Relaxed structures from a DFT study of AlEt3 adsorbed on bare Ni(111)

They can include metastable forms and reference structures, such as a clean host or a free molecule. Learned potentials proposed many of the starting structures, and made any amorphous part.

A slab (AlC6H15Ni64, net moment 49.2 μB), relaxed in r2SCAN+rVV10 with the first 32 atoms held:
86
Lattice="9.8011 0 0 -4.9006 8.488 0 0 0 27" pbc="T T F"
Ni 0 1.415 5
Ni 2.45 1.415 5
Ni 4.901 1.415 5
Ni 7.351 1.415 5
Ni -1.225 3.537 5
Ni 1.225 3.537 5
Ni 3.675 3.537 5
Ni 6.126 3.537 5
Ni -2.45 5.659 5
Ni 0 5.659 5
Ni 2.45 5.659 5
Ni 4.901 5.659 5
Ni -3.675 7.781 5
Ni -1.225 7.781 5
Ni 1.225 7.781 5
Ni 3.675 7.781 5
Ni 1.225 0.707 7.001
Ni 3.675 0.707 7.001
Ni 6.126 0.707 7.001
Ni 8.576 0.707 7.001
Ni 0 2.829 7.001
Ni 2.45 2.829 7.001
Ni 4.901 2.829 7.001
Ni 7.351 2.829 7.001
Ni -1.225 4.951 7.001
Ni 1.225 4.951 7.001
Ni 3.675 4.951 7.001
Ni 6.126 4.951 7.001
Ni -2.45 7.073 7.001
Ni 0 7.073 7.001
Ni 2.45 7.073 7.001
Ni 4.901 7.073 7.001
Ni -1.213 2.119 8.987
Ni 1.237 2.12 8.998
Ni 3.686 2.111 8.985
Ni 6.136 2.116 8.993
Ni 2.456 4.239 8.987
Ni 4.917 4.239 8.986
Ni -2.431 4.255 9.01
Ni 0.005 4.253 9.004
Ni -1.213 6.341 9.045
Ni -3.641 6.353 9.016
Ni 1.217 6.352 9.01
Ni 3.688 6.357 8.986
Ni -4.878 8.473 8.983
Ni -2.436 8.474 8.969
Ni 0.009 8.47 8.97
Ni 2.452 8.472 8.983
Ni -1.211 3.478 10.941
Ni -1.208 7.796 10.927
Ni 0.019 1.39 10.975
Ni 2.471 1.4 10.975
Ni 4.915 1.398 10.977
Ni 7.369 1.39 10.973
Ni 1.252 3.498 10.971
Ni 3.697 3.508 10.961
Ni 6.134 3.494 10.956
Ni 4.903 5.648 10.966
Ni 2.497 5.653 10.963
Ni -3.656 7.792 10.96
Ni 1.244 7.788 10.959
Ni 3.696 7.781 10.954
Ni -2.469 5.622 11.185
Ni 0.067 5.619 11.159
H 0.745 4.016 12.947
Al -1.169 6.565 12.937
H 6.774 4.14 13.071
C 0.527 5.089 13.125
H 2.635 5.644 13.085
H 4.797 5.634 13.087
C -2.874 5.218 13.235
C 1.757 5.75 13.744
H 3.896 1.161 13.761
C 5.644 5.859 13.756
H 5.708 6.948 13.817
H -0.222 4.951 13.933
H 1.625 6.822 13.908
H 5.485 0.501 14.082
H -2.171 5.162 14.095
C 4.461 0.541 14.466
C -1.062 7.635 14.595
H 2.036 5.284 14.696
H 5.36 5.471 14.741
H -2.084 7.729 14.984
H -0.517 7.051 15.348
H 4.489 1.071 15.423

A slab (AlC6H15Ni64, net moment 49.3 μB), relaxed in r2SCAN+rVV10 with the first 32 atoms held:
86
Lattice="9.8011 0 0 -4.9006 8.488 0 0 0 27" pbc="T T F"
Ni 0 1.415 5
Ni 2.45 1.415 5
Ni 4.901 1.415 5
Ni 7.351 1.415 5
Ni -1.225 3.537 5
Ni 1.225 3.537 5
Ni 3.675 3.537 5
Ni 6.126 3.537 5
Ni -2.45 5.659 5
Ni 0 5.659 5
Ni 2.45 5.659 5
Ni 4.901 5.659 5
Ni -3.675 7.781 5
Ni -1.225 7.781 5
Ni 1.225 7.781 5
Ni 3.675 7.781 5
Ni 1.225 0.707 7.001
Ni 3.675 0.707 7.001
Ni 6.126 0.707 7.001
Ni 8.576 0.707 7.001
Ni 0 2.829 7.001
Ni 2.45 2.829 7.001
Ni 4.901 2.829 7.001
Ni 7.351 2.829 7.001
Ni -1.225 4.951 7.001
Ni 1.225 4.951 7.001
Ni 3.675 4.951 7.001
Ni 6.126 4.951 7.001
Ni -2.45 7.073 7.001
Ni 0 7.073 7.001
Ni 2.45 7.073 7.001
Ni 4.901 7.073 7.001
Ni -1.214 2.113 8.99
Ni 1.242 2.127 8.983
Ni 3.691 2.114 8.991
Ni 6.14 2.108 8.988
Ni -2.436 4.239 8.984
Ni 0.021 4.24 8.962
Ni 4.907 4.24 8.986
Ni 2.46 4.26 9.023
Ni -3.665 6.359 8.989
Ni -1.209 6.363 8.964
Ni 1.253 6.37 9.042
Ni 3.669 6.354 9.009
Ni -4.894 8.479 8.985
Ni -2.427 8.478 8.986
Ni 0.025 8.465 9.007
Ni 2.446 8.464 9.022
Ni -0.014 5.627 10.9
Ni 3.73 7.789 10.946
Ni 0.036 1.409 10.964
Ni 2.467 1.401 10.964
Ni 4.91 1.416 10.959
Ni 7.39 1.424 10.975
Ni -1.203 3.53 10.962
Ni 1.23 3.518 10.964
Ni 3.708 3.505 10.975
Ni 6.155 3.531 10.965
Ni -2.432 5.644 10.974
Ni 4.951 5.649 10.956
Ni -3.65 7.774 10.972
Ni -1.232 7.759 10.956
Ni 2.51 5.631 11.188
Ni 1.225 7.805 11.199
Al 0.985 6.154 12.935
H 5.18 0.616 13.111
H 7.479 1.512 13.106
H 4.018 6.003 13.064
H 3.808 3.54 13.218
C 1.108 8.383 13.211
C 3.028 5.569 13.271
H -2.062 5.613 13.649
C 7.262 0.615 13.713
H 3.259 8.481 13.675
C 3.176 4.168 13.864
H 2.221 3.649 13.965
H 2.708 6.257 14.088
H 0.71 7.803 14.074
H -0.043 4.358 14.408
C -0.049 5.452 14.469
C -1.497 5.949 14.527
H -1.563 7.042 14.536
H 7.14 0.976 14.741
H 3.662 4.191 14.846
H -2.027 5.585 15.413
H 0.473 5.701 15.404

A slab (AlC6H15Ni64, net moment 49.4 μB), relaxed in r2SCAN+rVV10 with the first 32 atoms held:
86
Lattice="9.8011 0 0 -4.9006 8.488 0 0 0 27" pbc="T T F"
Ni 0 1.415 5
Ni 2.45 1.415 5
Ni 4.901 1.415 5
Ni 7.351 1.415 5
Ni -1.225 3.537 5
Ni 1.225 3.537 5
Ni 3.675 3.537 5
Ni 6.126 3.537 5
Ni -2.45 5.659 5
Ni 0 5.659 5
Ni 2.45 5.659 5
Ni 4.901 5.659 5
Ni -3.675 7.781 5
Ni -1.225 7.781 5
Ni 1.225 7.781 5
Ni 3.675 7.781 5
Ni 1.225 0.707 7.001
Ni 3.675 0.707 7.001
Ni 6.126 0.707 7.001
Ni 8.576 0.707 7.001
Ni 0 2.829 7.001
Ni 2.45 2.829 7.001
Ni 4.901 2.829 7.001
Ni 7.351 2.829 7.001
Ni -1.225 4.951 7.001
Ni 1.225 4.951 7.001
Ni 3.675 4.951 7.001
Ni 6.126 4.951 7.001
Ni -2.45 7.073 7.001
Ni 0 7.073 7.001
Ni 2.45 7.073 7.001
Ni 4.901 7.073 7.001
Ni 2.46 0.01 9.015
Ni -1.206 2.115 8.973
Ni 1.253 2.121 9.046
Ni 3.671 2.11 9.007
Ni 6.133 2.112 9.001
Ni -2.43 4.233 8.983
Ni 0.024 4.222 9.003
Ni 2.452 4.223 9.01
Ni 4.91 4.234 8.987
Ni -3.66 6.371 8.986
Ni -1.212 6.362 8.987
Ni 1.238 6.357 8.976
Ni 3.689 6.36 8.985
Ni -4.881 8.486 8.968
Ni 0.007 8.486 8.992
Ni 2.465 8.485 8.985
Ni 0.001 1.388 10.928
Ni 0.015 5.662 10.942
Ni 2.49 5.678 10.949
Ni 4.945 1.416 10.973
Ni 7.375 1.403 10.98
Ni -1.224 3.518 10.959
Ni 6.154 3.533 10.976
Ni 3.723 3.556 10.952
Ni -2.434 5.637 10.96
Ni 4.928 5.653 10.973
Ni -1.194 7.74 10.982
Ni -3.675 7.758 10.961
Ni 1.263 7.772 10.96
Ni 3.697 7.773 10.969
Ni 1.244 3.551 11.136
Ni 2.508 1.374 11.171
H 1.055 4.822 12.721
H 4.199 1.631 13.007
Al 1.059 1.953 12.998
H -0.945 7.622 13.015
C 3.188 1.189 13.113
C 1.187 3.966 13.427
H 7.913 0.958 13.658
H 3.334 4.227 13.733
H -2.549 7.75 13.745
C -1.586 8.256 13.659
H 2.844 1.829 13.957
H 0.25 4.015 14
C 2.401 4.304 14.3
H -4.636 8.448 14.422
C 0.125 1.044 14.487
C 8.427 1.358 14.54
H 8.226 2.434 14.556
H -1.097 8.242 14.64
H 2.345 5.327 14.685
H 2.481 3.638 15.164
H 7.943 0.925 15.421
H 0.604 1.355 15.427

A slab (AlC6H15Ni64, net moment 49.3 μB), relaxed in r2SCAN+rVV10 with the first 32 atoms held:
86
Lattice="9.8011 0 0 -4.9006 8.488 0 0 0 27" pbc="T T F"
Ni 0 1.415 5
Ni 2.45 1.415 5
Ni 4.901 1.415 5
Ni 7.351 1.415 5
Ni -1.225 3.537 5
Ni 1.225 3.537 5
Ni 3.675 3.537 5
Ni 6.126 3.537 5
Ni -2.45 5.659 5
Ni 0 5.659 5
Ni 2.45 5.659 5
Ni 4.901 5.659 5
Ni -3.675 7.781 5
Ni -1.225 7.781 5
Ni 1.225 7.781 5
Ni 3.675 7.781 5
Ni 1.225 0.707 7.001
Ni 3.675 0.707 7.001
Ni 6.126 0.707 7.001
Ni 8.576 0.707 7.001
Ni 0 2.829 7.001
Ni 2.45 2.829 7.001
Ni 4.901 2.829 7.001
Ni 7.351 2.829 7.001
Ni -1.225 4.951 7.001
Ni 1.225 4.951 7.001
Ni 3.675 4.951 7.001
Ni 6.126 4.951 7.001
Ni -2.45 7.073 7.001
Ni 0 7.073 7.001
Ni 2.45 7.073 7.001
Ni 4.901 7.073 7.001
Ni -1.209 2.121 8.981
Ni 1.236 2.131 9.006
Ni 3.685 2.12 8.986
Ni 6.138 2.115 8.976
Ni -2.429 4.235 8.981
Ni 2.442 4.228 9.009
Ni 4.905 4.238 8.985
Ni -1.199 6.348 9.009
Ni 1.221 6.344 9.009
Ni -3.66 6.353 8.989
Ni 3.685 6.357 8.964
Ni -4.892 8.486 8.992
Ni -2.437 8.48 8.991
Ni 0.016 8.473 8.99
Ni 2.459 8.474 8.984
Ni 0.025 4.246 9.051
Ni -1.242 3.505 10.948
Ni 2.491 5.656 10.92
Ni 0.005 1.379 10.957
Ni 2.49 1.384 10.96
Ni 4.937 1.411 10.956
Ni 7.362 1.397 10.968
Ni 3.714 3.53 10.968
Ni 6.136 3.519 10.969
Ni -2.458 5.64 10.957
Ni 4.917 5.646 10.972
Ni -3.666 7.76 10.963
Ni -1.211 7.787 10.97
Ni 1.264 7.778 10.968
Ni 3.693 7.763 10.968
Ni 1.249 3.477 11.175
Ni -0.014 5.672 11.191
H 0.263 2.159 12.989
Al 1.463 5.039 12.952
H 2.621 1.349 13.116
H -1.565 5.414 13.091
H -1.321 7.875 13.069
C 1.074 2.88 13.197
C -0.561 5.842 13.239
H 4.214 6.512 13.702
C -0.671 7.281 13.735
C 2.272 2.145 13.792
H 0.293 7.794 13.771
H 3.131 2.801 13.957
H 0.58 3.441 14.018
H 4.46 4.817 14.065
H -0.239 5.23 14.11
C 3.975 5.729 14.43
C 2.461 5.557 14.578
H 2.023 1.656 14.741
H -1.133 7.341 14.728
H 2.024 6.496 14.941
H 2.246 4.815 15.36
H 4.456 6 15.375

A slab (AlC6H15Ni64, net moment 49 μB), relaxed in r2SCAN+rVV10 with the first 32 atoms held:
86
Lattice="9.8011 0 0 -4.9006 8.488 0 0 0 27" pbc="T T F"
Ni 0 1.415 5
Ni 2.45 1.415 5
Ni 4.901 1.415 5
Ni 7.351 1.415 5
Ni -1.225 3.537 5
Ni 1.225 3.537 5
Ni 3.675 3.537 5
Ni 6.126 3.537 5
Ni -2.45 5.659 5
Ni 0 5.659 5
Ni 2.45 5.659 5
Ni 4.901 5.659 5
Ni -3.675 7.781 5
Ni -1.225 7.781 5
Ni 1.225 7.781 5
Ni 3.675 7.781 5
Ni 1.225 0.707 7.001
Ni 3.675 0.707 7.001
Ni 6.126 0.707 7.001
Ni 8.576 0.707 7.001
Ni 0 2.829 7.001
Ni 2.45 2.829 7.001
Ni 4.901 2.829 7.001
Ni 7.351 2.829 7.001
Ni -1.225 4.951 7.001
Ni 1.225 4.951 7.001
Ni 3.675 4.951 7.001
Ni 6.126 4.951 7.001
Ni -2.45 7.073 7.001
Ni 0 7.073 7.001
Ni 2.45 7.073 7.001
Ni 4.901 7.073 7.001
Ni 4.913 0.004 8.985
Ni -1.218 2.113 8.986
Ni 1.241 2.113 8.979
Ni 3.696 2.138 9.018
Ni 6.135 2.115 8.962
Ni -2.442 4.243 8.958
Ni 0.011 4.235 8.988
Ni 2.479 4.234 9.001
Ni 4.898 4.25 9.034
Ni 3.695 6.348 9.003
Ni 6.122 6.342 9.008
Ni -1.227 6.355 8.988
Ni 1.242 6.357 8.989
Ni -2.445 8.476 8.993
Ni 2.476 8.474 9.018
Ni 4.907 8.472 8.994
Ni 6.187 3.508 10.893
Ni 2.416 5.652 10.937
Ni 0.011 1.424 10.952
Ni 2.462 1.387 10.958
Ni 4.941 1.398 10.971
Ni 7.372 1.401 10.975
Ni -1.206 3.523 10.974
Ni 1.211 3.524 10.951
Ni -2.414 5.63 10.965
Ni 0.006 5.649 10.975
Ni -3.621 7.778 10.98
Ni -1.192 7.767 10.962
Ni 1.223 7.773 10.973
Ni 3.684 7.758 11.038
Ni 3.651 3.51 11.172
Ni 4.913 5.682 11.16
C 4.452 6.777 12.811
H 3.707 7.654 12.763
Al 5.206 3.913 12.895
H 2.157 3.835 13.03
H -3.553 8.035 13.026
H 2.452 1.389 13.219
C 3.15 3.438 13.29
H 3.847 6.118 13.449
C -4.161 7.319 13.609
C 3.017 2.043 13.897
H -3.479 6.526 13.919
H -1.769 3.112 14.009
H 3.981 1.55 14.056
H 3.435 4.15 14.092
H -1.823 4.857 14.098
H -4.488 7.87 14.499
C -2.176 3.945 14.59
C 6.096 3.882 14.65
H 2.478 2.059 14.851
H 5.779 2.959 15.153
H 5.702 4.697 15.271
H -1.721 3.91 15.584

A slab (AlC6H15Ni64, net moment 49.2 μB), relaxed in r2SCAN+rVV10 with the first 32 atoms held:
86
Lattice="9.8011 0 0 -4.9006 8.488 0 0 0 27" pbc="T T F"
Ni 0 1.415 5
Ni 2.45 1.415 5
Ni 4.901 1.415 5
Ni 7.351 1.415 5
Ni -1.225 3.537 5
Ni 1.225 3.537 5
Ni 3.675 3.537 5
Ni 6.126 3.537 5
Ni -2.45 5.659 5
Ni 0 5.659 5
Ni 2.45 5.659 5
Ni 4.901 5.659 5
Ni -3.675 7.781 5
Ni -1.225 7.781 5
Ni 1.225 7.781 5
Ni 3.675 7.781 5
Ni 1.225 0.707 7.001
Ni 3.675 0.707 7.001
Ni 6.126 0.707 7.001
Ni 8.576 0.707 7.001
Ni 0 2.829 7.001
Ni 2.45 2.829 7.001
Ni 4.901 2.829 7.001
Ni 7.351 2.829 7.001
Ni -1.225 4.951 7.001
Ni 1.225 4.951 7.001
Ni 3.675 4.951 7.001
Ni 6.126 4.951 7.001
Ni -2.45 7.073 7.001
Ni 0 7.073 7.001
Ni 2.45 7.073 7.001
Ni 4.901 7.073 7.001
Ni -1.21 2.115 8.99
Ni 1.221 2.103 9.003
Ni 3.684 2.123 8.988
Ni 6.152 2.106 9.016
Ni -2.432 4.234 8.986
Ni 0.016 4.246 9.008
Ni 2.458 4.244 8.965
Ni 4.904 4.24 8.987
Ni -1.195 6.349 9.02
Ni -3.666 6.361 8.982
Ni 1.227 6.351 9.003
Ni 3.69 6.383 8.992
Ni -2.44 8.483 8.989
Ni 0.02 8.475 8.993
Ni 2.465 8.475 8.991
Ni 4.901 8.484 8.998
Ni 1.266 3.507 10.94
Ni -1.219 3.551 10.95
Ni 2.495 5.661 10.926
Ni 0.05 1.401 11.026
Ni 2.485 1.4 10.976
Ni 4.905 1.41 10.979
Ni 7.338 1.4 11.027
Ni 3.693 3.532 10.985
Ni 6.133 3.531 10.97
Ni -2.456 5.644 10.958
Ni 4.924 5.655 10.962
Ni -3.624 7.75 10.961
Ni -1.212 7.789 10.968
Ni 1.215 7.761 10.963
Ni 3.695 7.794 11.045
Ni 0.019 5.64 11.2
C 8.6 0.651 12.613
H -0.328 1.345 12.813
H 7.715 1.331 12.816
Al 1.557 4.806 12.916
H -0.97 6.357 12.998
H -1.699 4.035 13.467
C -0.259 5.661 13.47
H 4.116 3.131 13.749
H 2.82 7.498 13.746
H 4.581 7.466 13.706
C 3.713 8.125 13.768
H 4.577 4.812 13.927
C -1.045 4.552 14.18
H 0.264 6.311 14.189
C 4.005 4.007 14.4
H -0.399 3.792 14.631
C 2.535 4.386 14.581
H 8.643 0.153 14.735
H -1.68 4.952 14.976
H 2.002 3.571 15.086
H 4.494 3.769 15.35
H 2.444 5.251 15.25

A slab (AlC6H15Ni64, net moment 38.7 μB), relaxed in rev-vdW-DF2 with the first 32 atoms held:
86
Lattice="9.8913 0 0 -4.9457 8.5661 0 0 0 27.2484" pbc="T T F"
Ni 0 1.428 5.046
Ni 2.472 1.428 5.046
Ni 4.946 1.428 5.046
Ni 7.419 1.428 5.046
Ni -1.236 3.57 5.046
Ni 1.236 3.57 5.046
Ni 3.709 3.57 5.046
Ni 6.182 3.57 5.046
Ni -2.473 5.711 5.046
Ni 0 5.711 5.046
Ni 2.473 5.711 5.046
Ni 4.946 5.711 5.046
Ni -3.709 7.853 5.046
Ni -1.236 7.853 5.046
Ni 1.236 7.853 5.046
Ni 3.709 7.853 5.046
Ni 1.236 0.714 7.065
Ni 3.709 0.714 7.065
Ni 6.182 0.714 7.065
Ni 8.655 0.714 7.065
Ni 0 2.855 7.065
Ni 2.472 2.855 7.065
Ni 4.946 2.855 7.065
Ni 7.419 2.855 7.065
Ni -1.236 4.997 7.065
Ni 1.236 4.997 7.065
Ni 3.709 4.997 7.065
Ni 6.182 4.997 7.065
Ni -2.473 7.138 7.065
Ni 0 7.138 7.065
Ni 2.473 7.138 7.065
Ni 4.946 7.138 7.065
Ni -1.231 2.141 9.073
Ni 1.24 2.141 9.076
Ni 3.716 2.132 9.071
Ni 6.19 2.14 9.075
Ni -2.465 4.298 9.098
Ni 0.004 4.294 9.094
Ni 2.477 4.28 9.067
Ni 4.954 4.282 9.067
Ni -3.678 6.414 9.105
Ni -1.23 6.392 9.146
Ni 1.219 6.412 9.1
Ni 3.716 6.423 9.062
Ni -4.935 8.557 9.071
Ni -2.47 8.558 9.055
Ni 0.008 8.557 9.056
Ni 2.473 8.556 9.072
Ni -1.233 3.538 11.044
Ni 2.507 5.714 11.045
Ni 4.931 5.712 11.047
Ni -1.232 7.89 11.027
Ni 0.005 1.416 11.074
Ni 2.481 1.423 11.071
Ni 4.951 1.422 11.073
Ni 7.424 1.415 11.074
Ni 1.255 3.54 11.061
Ni 6.178 3.542 11.055
Ni 3.718 3.552 11.058
Ni -3.699 7.871 11.067
Ni 1.236 7.866 11.066
Ni 3.715 7.861 11.057
Ni -2.518 5.687 11.327
Ni 0.067 5.677 11.304
Al -1.189 6.682 13.047
H 0.749 4.104 13.085
H 6.782 4.189 13.186
C 0.514 5.178 13.276
C -2.938 5.277 13.329
H 4.819 5.713 13.279
H 2.619 5.75 13.295
H 3.95 1.197 13.889
C 1.722 5.848 13.935
C 5.7 5.933 13.912
H 5.776 7.029 13.973
H -0.275 5.032 14.052
H -2.176 5.225 14.148
H 1.578 6.925 14.105
H 5.522 0.498 14.281
C 4.475 0.559 14.62
C -1.128 7.741 14.723
H 1.964 5.373 14.903
H 5.474 5.542 14.921
H -2.17 7.853 15.07
H -0.619 7.135 15.496
H 4.471 1.089 15.587

A slab (AlC6H15Ni64, net moment 38.5 μB), relaxed in vdW-DF2 with the first 32 atoms held:
86
Lattice="10.2343 0 0 -5.1172 8.8632 0 0 0 28.1934" pbc="T T F"
Ni 0 1.478 5.221
Ni 2.558 1.478 5.221
Ni 5.118 1.478 5.221
Ni 7.676 1.478 5.221
Ni -1.279 3.693 5.221
Ni 1.279 3.693 5.221
Ni 3.837 3.693 5.221
Ni 6.397 3.693 5.221
Ni -2.558 5.909 5.221
Ni 0 5.909 5.221
Ni 2.558 5.909 5.221
Ni 5.118 5.909 5.221
Ni -3.837 8.125 5.221
Ni -1.279 8.125 5.221
Ni 1.279 8.125 5.221
Ni 3.837 8.125 5.221
Ni 1.279 0.738 7.31
Ni 3.837 0.738 7.31
Ni 6.397 0.738 7.31
Ni 8.955 0.738 7.31
Ni 0 2.954 7.31
Ni 2.558 2.954 7.31
Ni 5.118 2.954 7.31
Ni 7.676 2.954 7.31
Ni -1.279 5.17 7.31
Ni 1.279 5.17 7.31
Ni 3.837 5.17 7.31
Ni 6.397 5.17 7.31
Ni -2.558 7.386 7.31
Ni 0 7.386 7.31
Ni 2.558 7.386 7.31
Ni 5.118 7.386 7.31
Ni 0.006 -0.001 9.39
Ni -1.274 2.219 9.39
Ni 1.281 2.218 9.392
Ni 3.834 2.211 9.384
Ni 6.395 2.212 9.387
Ni -2.554 4.436 9.385
Ni 2.554 4.429 9.383
Ni 5.116 4.429 9.386
Ni 0.002 4.451 9.421
Ni -1.259 6.642 9.427
Ni 1.258 6.635 9.414
Ni 3.834 6.646 9.383
Ni -3.829 6.651 9.391
Ni -2.552 8.858 9.402
Ni -0.006 8.857 9.384
Ni 2.552 8.859 9.385
Ni 5.117 1.482 11.441
Ni -1.286 3.69 11.448
Ni 6.392 3.695 11.449
Ni -2.555 5.9 11.446
Ni 2.561 5.906 11.443
Ni 5.109 5.903 11.443
Ni 1.268 8.128 11.442
Ni 3.827 8.126 11.436
Ni -0.008 1.485 11.456
Ni 2.55 1.478 11.505
Ni 7.675 1.476 11.453
Ni 1.284 3.684 11.455
Ni 3.835 3.689 11.45
Ni -3.841 8.125 11.484
Ni -1.292 8.135 11.511
Ni 0.009 5.911 11.796
Al 2.592 0.158 13.64
C 0.011 5.777 13.8
H 0.047 4.705 14.007
H 5.669 7.286 13.979
H 5.647 1.522 14.111
H -0.977 6.144 14.089
H 2.122 6.137 14.277
H 1.129 7.597 14.322
H 9.695 0.682 14.39
H 4.517 2.822 14.477
C 1.132 6.525 14.534
C -4.052 8.05 14.569
C 4.92 1.876 14.851
C 3.805 0.841 15.09
C 0.021 0.163 15.175
H -3.534 7.507 15.375
H -0.883 8.785 15.519
H 1.004 6.404 15.619
H 0.489 0.927 15.802
H 5.478 2.096 15.768
H 4.408 8.496 15.797
H 3.107 1.214 15.854

A slab (AlC6H15Ni64, net moment 38 μB), relaxed in rev-vdW-DF2 with the first 32 atoms held:
86
Lattice="9.8913 0 0 -4.9457 8.5661 0 0 0 27.2484" pbc="T T F"
Ni 0 1.428 5.046
Ni 2.472 1.428 5.046
Ni 4.946 1.428 5.046
Ni 7.419 1.428 5.046
Ni -1.236 3.57 5.046
Ni 1.236 3.57 5.046
Ni 3.709 3.57 5.046
Ni 6.182 3.57 5.046
Ni -2.473 5.711 5.046
Ni 0 5.711 5.046
Ni 2.473 5.711 5.046
Ni 4.946 5.711 5.046
Ni -3.709 7.853 5.046
Ni -1.236 7.853 5.046
Ni 1.236 7.853 5.046
Ni 3.709 7.853 5.046
Ni 1.236 0.714 7.065
Ni 3.709 0.714 7.065
Ni 6.182 0.714 7.065
Ni 8.655 0.714 7.065
Ni 0 2.855 7.065
Ni 2.472 2.855 7.065
Ni 4.946 2.855 7.065
Ni 7.419 2.855 7.065
Ni -1.236 4.997 7.065
Ni 1.236 4.997 7.065
Ni 3.709 4.997 7.065
Ni 6.182 4.997 7.065
Ni -2.473 7.138 7.065
Ni 0 7.138 7.065
Ni 2.473 7.138 7.065
Ni 4.946 7.138 7.065
Ni -1.229 2.139 9.083
Ni 1.226 2.124 9.078
Ni 3.71 2.145 9.077
Ni 6.2 2.13 9.096
Ni 0.005 4.299 9.098
Ni 2.477 4.283 9.056
Ni 4.943 4.283 9.075
Ni 7.421 4.276 9.065
Ni -3.702 6.421 9.067
Ni -1.215 6.411 9.111
Ni 1.222 6.414 9.093
Ni 3.721 6.447 9.071
Ni -4.944 8.565 9.085
Ni -2.464 8.562 9.073
Ni 0.005 8.565 9.071
Ni 2.478 8.558 9.086
Ni 1.25 3.54 11.044
Ni -1.245 3.59 11.04
Ni 2.507 5.73 11.027
Ni 0.035 1.418 11.124
Ni 2.489 1.423 11.075
Ni 4.932 1.435 11.073
Ni 7.391 1.423 11.13
Ni 3.702 3.579 11.092
Ni 6.168 3.573 11.066
Ni -2.49 5.7 11.054
Ni 4.949 5.718 11.065
Ni -3.676 7.83 11.06
Ni 1.216 7.843 11.055
Ni -1.236 7.862 11.064
Ni 3.715 7.875 11.147
Ni -0.003 5.705 11.367
C 8.666 0.68 12.716
H -0.333 1.358 12.926
H 7.787 1.377 12.926
Al 1.577 4.833 12.978
H -0.909 6.806 13.204
C -0.3 5.915 13.447
H -2.061 4.645 13.6
H 4.559 7.512 13.785
H 2.785 7.613 13.84
C 3.71 8.207 13.856
H 3.807 2.9 14.08
H 0.458 6.358 14.133
H 4.491 4.525 14.169
C -1.161 4.883 14.189
H -0.641 3.925 14.365
C 3.789 3.835 14.666
C 2.375 4.424 14.746
H 8.714 0.154 14.834
H -1.483 5.267 15.172
H 1.699 3.729 15.275
H 2.377 5.354 15.343
H 4.197 3.607 15.665

A slab (AlC6H15Ni64, net moment 38.5 μB), relaxed in vdW-DF2 with the first 32 atoms held:
86
Lattice="10.2343 0 0 -5.1172 8.8632 0 0 0 28.1934" pbc="T T F"
Ni 0 1.478 5.221
Ni 2.558 1.478 5.221
Ni 5.118 1.478 5.221
Ni 7.676 1.478 5.221
Ni -1.279 3.693 5.221
Ni 1.279 3.693 5.221
Ni 3.837 3.693 5.221
Ni 6.397 3.693 5.221
Ni -2.558 5.909 5.221
Ni 0 5.909 5.221
Ni 2.558 5.909 5.221
Ni 5.118 5.909 5.221
Ni -3.837 8.125 5.221
Ni -1.279 8.125 5.221
Ni 1.279 8.125 5.221
Ni 3.837 8.125 5.221
Ni 1.279 0.738 7.31
Ni 3.837 0.738 7.31
Ni 6.397 0.738 7.31
Ni 8.955 0.738 7.31
Ni 0 2.954 7.31
Ni 2.558 2.954 7.31
Ni 5.118 2.954 7.31
Ni 7.676 2.954 7.31
Ni -1.279 5.17 7.31
Ni 1.279 5.17 7.31
Ni 3.837 5.17 7.31
Ni 6.397 5.17 7.31
Ni -2.558 7.386 7.31
Ni 0 7.386 7.31
Ni 2.558 7.386 7.31
Ni 5.118 7.386 7.31
Ni 2.551 0.002 9.387
Ni -1.277 2.213 9.383
Ni 1.275 2.216 9.39
Ni 3.835 2.217 9.386
Ni 6.399 2.211 9.386
Ni -2.556 4.429 9.386
Ni 0.004 4.433 9.393
Ni 2.556 4.439 9.395
Ni 5.112 4.437 9.387
Ni -1.276 6.647 9.388
Ni 1.284 6.645 9.391
Ni 6.39 6.65 9.382
Ni 3.832 6.667 9.422
Ni 2.578 8.85 9.416
Ni 0.008 8.86 9.387
Ni 5.097 8.855 9.421
Ni 5.114 1.478 11.449
Ni 7.67 1.483 11.445
Ni 3.838 3.691 11.448
Ni -2.57 5.907 11.435
Ni 5.108 5.908 11.445
Ni -3.835 8.127 11.447
Ni -1.285 8.134 11.444
Ni 1.281 8.134 11.445
Ni 0.002 1.487 11.452
Ni 2.553 1.483 11.452
Ni -1.287 3.691 11.456
Ni 1.269 3.694 11.504
Ni 6.395 3.693 11.451
Ni -0.005 5.91 11.478
Ni 2.546 5.903 11.506
Ni 3.845 8.124 11.796
Al 1.311 5.015 13.637
C 3.856 8.258 13.801
H 9.034 0.466 14.009
H -0.681 6.805 13.965
H 4.337 3.594 14.114
H 2.861 7.911 14.092
H 4.939 6.414 14.314
H -4.275 7.855 14.274
H -1.836 4.583 14.399
H 3.183 2.312 14.471
C 4.963 7.486 14.53
C -0.189 6.032 14.563
C 3.601 3.25 14.85
C 2.504 4.304 15.09
C -1.259 5.092 15.178
H 0.346 6.567 15.362
H 2.948 5.213 15.523
H 4.837 7.604 15.616
H 4.152 3.016 15.768
H 1.797 3.94 15.849
H -0.813 4.319 15.812
H -1.972 5.649 15.797
